Relaxed surfaces of KCo3Ru4O12 (Im-3)

Miller indices refer to the conventional cell with roughly a = 7.4 Å. A slab's termination, or an adsorbate's site, needn't be the most stable one. Unless it was free, the lattice is the bulk crystal's, which may come from another functional.

A (100) slab (9 Co, 3 K, 36 O and 12 Ru atoms, net moment 0.5 μB), relaxed in r2SCAN with the first 20 atoms held:
60
Lattice="7.4205 0 0 0 7.4205 0 0 0 25.3725" pbc="T T F"
O 0 1.318 11.513
O 1.341 3.71 11.49
O 6.08 3.71 11.49
O 0 6.102 11.513
Ru 1.855 1.855 12.027
Ru 5.565 1.855 12.027
Ru 1.855 5.565 12.027
Ru 5.565 5.565 12.027
O 3.71 2.392 12.542
O 3.71 5.029 12.542
O 2.37 0 12.564
O 5.051 0 12.564
K 0 0 13.882
Co 3.71 0 13.882
O 1.318 2.37 13.882
O 6.102 2.37 13.882
Co 0 3.71 13.882
Co 3.71 3.71 13.882
O 1.318 5.051 13.882
O 6.102 5.051 13.882
O 2.061 0 7.763
O 5.268 0 7.782
O 3.71 2.228 7.902
O 3.71 5.192 7.902
Ru 1.921 1.768 8.357
Ru 5.492 1.791 8.393
Ru 5.492 5.63 8.393
Ru 1.921 5.652 8.357
O 1.411 3.71 8.729
O 6.017 3.71 8.751
O 7.406 1.379 8.871
O 7.406 6.041 8.871
Co 0.011 3.71 10.059
Co 3.698 0 10.202
Co 7.419 0 10.153
O 2.398 1.319 10.19
O 5.015 1.314 10.193
K 3.699 3.71 10.165
O 2.398 6.102 10.19
O 5.015 6.107 10.193
O 2.305 0 15.135
O 5.103 0 15.174
O 3.708 2.325 15.15
O 3.708 5.095 15.15
Ru 1.933 1.863 15.734
Ru 1.933 5.557 15.734
Ru 5.448 1.83 15.806
Ru 5.448 5.59 15.806
O 7.388 1.664 16.511
O 1.741 3.71 16.469
O 5.662 3.71 16.482
O 7.388 5.757 16.511
Co 7.41 3.71 16.686
Co 0.787 0 17.358
O 4.876 1.368 17.527
O 4.876 6.053 17.527
Co 3.699 0 17.575
O 2.274 1.249 17.587
O 2.274 6.172 17.587
K 3.662 3.71 18.273

A (110) slab (6 Co, 2 K, 24 O and 8 Ru atoms), relaxed in r2SCAN with the first 16 atoms held:
40
Lattice="6.4264 0 0 -2.1421 6.0588 0 0 0 25.3108" pbc="T T F"
Ru 1.071 1.515 11.336
Co 4.284 1.515 11.336
O 1.535 3.459 11.32
Co 0 4.544 11.336
Ru 3.213 4.544 11.336
O -1.535 5.63 11.352
O -0.607 2.044 12.284
O 2.155 5.95 12.284
O 2.129 1.397 13.027
O 3.677 3.586 13.027
O -0.013 4.553 13.216
K 0 0 13.959
Ru 3.213 0 13.959
Ru -1.071 3.029 13.959
Co 2.142 3.029 13.959
O 4.297 1.506 14.703
O 1.624 0.506 7.828
O 4.348 4.36 7.828
O 4.223 1.558 8.057
K 2.044 3.099 8.053
Co -2.086 6.019 8.667
Ru 3.151 0.118 8.798
Ru 5.223 3.049 8.798
O 0.05 4.509 9.463
O 0.036 1.638 9.607
O 2.752 5.479 9.607
O 2.744 0.99 10.451
O 4.265 3.141 10.451
O 0.622 2.466 14.865
O 2.167 4.651 14.865
O 2.102 0.144 15.679
O 4.849 4.029 15.679
Co 4.257 1.534 16.566
Ru 1.001 1.625 16.566
Co -0.001 4.545 16.63
Ru 3.085 4.574 16.566
O 5.803 0.441 16.735
O 2.73 2.614 16.787
O 0 2.898 17.466
O 1.552 5.092 17.466

A (310) slab (15 Co, 5 K, 60 O and 20 Ru atoms, net moment 0.2 μB), relaxed in r2SCAN with the first 39 atoms held:
100
Lattice="7.4205 0 0 -3.7103 11.7329 0 0 0 27.9649" pbc="T T F"
O 2.392 1.597 11.873
O 5.029 1.597 11.873
Ru 1.855 3.52 11.972
Ru 5.565 3.52 11.972
Co 0 9.386 11.972
K 3.71 9.386 11.972
O -1.318 5.443 12.07
O 1.318 5.443 12.07
O 0 2.862 12.318
O -1.341 10.637 12.389
O 1.341 10.637 12.389
O 3.71 6.721 12.473
Co 0 1.173 13.145
Co 3.71 1.173 13.145
Ru -1.855 7.04 13.145
Ru 1.855 7.04 13.145
O 0 7.358 13.817
O 2.37 3.443 13.902
O 5.051 3.443 13.902
O 3.71 11.217 13.972
O -2.392 8.637 14.22
O 2.392 8.637 14.22
K 0 4.693 14.318
Co 3.71 4.693 14.318
Ru -1.855 10.56 14.318
Ru 1.855 10.56 14.318
O 2.392 0.749 14.417
O 5.029 0.749 14.417
O 2.37 5.944 14.735
O 5.051 5.944 14.735
O 0 9.902 14.665
O 0 2.028 14.82
Ru 1.855 2.347 15.492
Ru 5.565 2.347 15.492
Co 0 8.213 15.492
Co 3.71 8.213 15.492
O 3.71 2.665 16.164
O -2.37 10.482 16.248
O 2.37 10.482 16.248
O 0 4.641 7.89
Ru 1.718 4.823 8.661
Ru 5.703 4.823 8.661
O 3.71 5.048 8.952
K 3.71 2.182 9.152
O 0 8.664 9.19
O 1.365 1.037 9.27
O 6.055 1.037 9.27
Co 0 2.175 9.615
O -1.352 6.374 9.674
O 1.352 6.374 9.675
Ru -1.781 8.346 9.692
Ru 1.781 8.346 9.692
O -2.306 10.118 9.768
O 2.306 10.118 9.768
O 3.71 7.674 9.886
O 1.361 3.498 10.009
O 6.059 3.498 10.009
O 0 11.511 10.181
Co 3.71 5.931 10.709
Ru -1.842 11.728 10.735
Ru 1.842 11.728 10.735
Co 0 5.924 10.873
O 0 0.292 11.468
O 3.71 4.168 11.522
O -1.318 8.152 11.575
O 1.318 8.152 11.575
O 0 6.51 16.268
O 1.361 3.956 16.589
O 6.06 3.957 16.588
K 3.71 0.006 16.732
Ru -1.849 5.864 16.675
Ru 1.849 5.864 16.675
O -2.365 7.766 16.73
O 2.365 7.766 16.73
Co 3.71 11.721 16.706
O 1.358 1.219 17.096
O 6.062 1.219 17.096
O 0 9.142 17.104
O 3.71 5.291 17.219
Co 3.71 3.531 17.795
Ru -1.872 9.323 17.797
Ru 1.871 9.323 17.796
Co -0.001 4.155 18.319
O -1.295 5.801 18.539
O 1.294 5.801 18.539
O 3.71 9.358 18.573
O 3.708 1.91 18.78
Ru 1.801 1.429 18.963
Ru 5.617 1.429 18.963
Co 0 7.06 18.964
O 1.449 3.174 19.186
O 5.967 3.175 19.184
O -1.666 11.044 19.159
O 1.664 11.044 19.159
Co 3.709 10.957 19.309
O -1.261 8.383 19.408
O 1.26 8.383 19.408
K 3.71 6.85 19.524
O -0.002 0.973 19.627
Co -0.001 9.92 19.618

A (301) slab (15 Co, 5 K, 60 O and 20 Ru atoms, net moment 1.9 μB), relaxed in r2SCAN with the first 38 atoms held:
100
Lattice="7.4205 0 0 3.7103 11.7329 0 0 0 27.6112" pbc="T T F"
O 2.392 0.099 11.724
O 5.029 0.099 11.724
O 7.421 5.04 11.958
O 3.71 8.885 12.155
K 3.71 2.347 12.473
Co 7.421 2.347 12.473
Ru 5.565 8.213 12.473
Ru 9.276 8.213 12.473
O 7.421 7.541 12.791
O 3.71 11.386 12.989
O 2.392 4.595 13.223
O 5.029 4.595 13.223
Ru 1.855 0 13.646
Ru 5.565 0 13.646
Co 3.71 5.866 13.646
Co 7.421 5.866 13.646
O 6.08 9.803 13.569
O 8.761 9.803 13.569
O 1.341 1.93 13.724
O 6.08 1.93 13.724
O 2.392 7.138 14.07
O 5.029 7.138 14.07
O 3.71 0.347 14.304
O 7.421 4.192 14.501
Ru 1.855 3.52 14.82
Ru 5.565 3.52 14.82
K 3.71 9.386 14.82
Co 7.421 9.386 14.82
O 3.71 2.848 15.138
O 7.421 6.693 15.335
O 5.029 11.634 15.569
O 9.813 11.634 15.569
O 2.37 5.11 15.916
O 5.051 5.11 15.916
Co 3.71 1.173 15.993
Co 7.421 1.173 15.993
Ru 5.565 7.04 15.993
Ru 9.276 7.04 15.993
K 7.476 0.517 7.194
O 7.43 9.53 8.326
O 6.235 2.246 8.609
O 1.409 2.32 8.552
O 5.079 7.6 8.81
O 9.802 7.618 8.802
O 5.657 11.377 8.796
Co 7.438 11.391 8.761
O 9.22 11.386 8.761
Co 7.433 3.537 9.033
Co 2.933 3.333 9.136
Ru 5.523 9.344 9.068
Ru 9.34 9.36 9.064
O 3.744 1.539 9.434
O 1.486 4.684 9.381
O 6.195 4.759 9.483
K 7.464 6.928 9.721
O 3.721 9.724 9.703
Co 3.723 7.042 10.007
Ru 1.768 1.155 10.121
Ru 5.678 1.223 10.07
O 3.732 4.4 10.544
O 7.413 0.548 10.561
O 6.117 9.328 10.911
O 8.737 9.323 10.906
Ru 5.586 4.697 11.247
O 1.37 2.766 11.271
O 6.031 2.761 11.271
Ru 1.852 4.727 11.307
O 2.342 6.639 11.312
O 5.086 6.635 11.309
Co 7.432 10.609 11.293
Co 3.704 10.557 11.357
O 6.073 8.973 16.069
O 8.768 8.971 16.056
O 1.311 2.438 16.397
O 6.118 2.44 16.403
O 3.719 7.361 16.634
O 7.391 11.223 16.813
Co 3.718 4.637 17.221
K 7.43 4.699 17.159
Ru 5.544 10.616 17.227
Ru 9.22 10.574 17.251
O 3.658 9.963 17.529
O 3.705 2.066 17.651
O 6.07 6.992 17.938
O 8.703 7.04 17.903
Ru 5.638 2.268 18.25
O 1.506 0.435 18.275
O 5.866 0.419 18.287
Ru 1.773 2.292 18.254
Co 4.143 8.253 18.338
Co 7.361 8.358 18.337
O 5.059 4.215 18.533
O 2.381 4.256 18.532
O 5.837 9.385 18.687
O 8.572 9.6 18.698
O 7.416 2.636 18.874
Ru 1.908 5.938 19.324
Ru 5.692 5.803 19.407
O 3.801 6.605 19.381
O 7.501 5.59 19.861
